Relaxed surfaces of BiVO4 (Pbcn)

Miller indices refer to the conventional cell with roughly a = 5.1 Å, b = 12.0 Å, c = 5.3 Å. A slab's termination, or an adsorbate's site, needn't be the most stable one. Unless it was free, the lattice is the bulk crystal's, which may come from another functional.

A (010) slab with CO added as an adsorbate (8 Bi, 1 C, 33 O and 8 V atoms), relaxed in r2SCAN with the first 24 atoms held:
50
Lattice="5.023 5.3067 0 -5.023 5.3067 0 0 0 25.159" pbc="T T F"
O -0.751 2.455 6.041
O -4.272 5.505 6.041
O 0.751 5.505 6.041
O -0.751 7.762 6.041
V 0 1.327 6.982
Bi -2.511 3.98 7.035
Bi 2.511 3.98 7.035
V 0 6.633 6.982
O 1.294 2.214 7.899
O -1.294 5.746 7.899
O 3.729 5.746 7.899
O 1.294 7.52 7.899
O -1.321 3.129 8.758
O -3.702 4.831 8.758
O 1.321 4.831 8.758
O -1.321 8.435 8.758
V 0 3.98 9.616
V 0 9.287 9.616
Bi -2.511 6.633 9.663
Bi 2.511 6.633 9.663
O 0.699 2.861 10.631
O -0.699 5.099 10.631
O 4.324 5.099 10.631
O 0.699 8.168 10.631
O -1.815 2.434 12.038
O -3.219 5.511 12.015
O 1.809 5.498 12.023
O -1.809 7.741 12.027
Bi 0.017 3.992 12.996
V -2.508 6.624 13.039
V 2.515 6.613 13.045
Bi 0.022 9.313 12.988
O 1.213 2.193 13.899
O -1.179 5.788 13.894
O 3.849 5.789 13.896
O 1.204 7.485 13.905
O -3.76 4.871 14.714
O 1.255 4.884 14.731
O -1.188 3.105 14.814
O -1.18 8.428 14.79
Bi 0.03 1.374 15.646
Bi 0.028 6.675 15.615
V -2.53 3.98 15.681
V 2.529 4.01 15.675
O 1.754 2.885 16.612
O 3.245 5.149 16.629
O 1.675 8.161 16.6
O -1.837 5.099 16.659
C -0.972 2.517 18.388
O -1.336 2.823 19.406

A (010) slab (8 Bi, 32 O and 8 V atoms), relaxed in HSE06+D4 with the first 24 atoms held:
48
Lattice="5.023 5.3067 0 -5.023 5.3067 0 0 0 25.159" pbc="T T F"
O -0.751 2.455 6.041
O -4.272 5.505 6.041
O 0.751 5.505 6.041
O -0.751 7.762 6.041
V 0 1.327 6.982
Bi -2.511 3.98 7.035
Bi 2.511 3.98 7.035
V 0 6.633 6.982
O 1.294 2.214 7.899
O -1.294 5.746 7.899
O 3.729 5.746 7.899
O 1.294 7.52 7.899
O -1.321 3.129 8.758
O -3.702 4.831 8.758
O 1.321 4.831 8.758
O -1.321 8.435 8.758
V 0 3.98 9.616
V 0 9.287 9.616
Bi -2.511 6.633 9.663
Bi 2.511 6.633 9.663
O 0.699 2.861 10.631
O -0.699 5.099 10.631
O 4.324 5.099 10.631
O 0.699 8.168 10.631
O -1.822 2.433 12.002
O -3.201 5.527 12.002
O 1.822 5.527 12.002
O -1.822 7.739 12.002
Bi 0 3.98 12.98
V -2.511 6.633 13.002
V 2.511 6.633 13.002
Bi 0 9.287 12.98
O 1.191 2.17 13.852
O -1.191 5.79 13.852
O 3.832 5.79 13.852
O 1.191 7.477 13.852
O -1.217 3.1 14.71
O -3.806 4.86 14.71
O 1.217 4.86 14.71
O -1.217 8.407 14.71
Bi 0 1.327 15.541
Bi 0 6.633 15.541
V -2.511 3.98 15.625
V 2.511 3.98 15.625
O 1.771 2.864 16.553
O -1.771 5.096 16.553
O 3.252 5.096 16.553
O 1.771 8.171 16.553
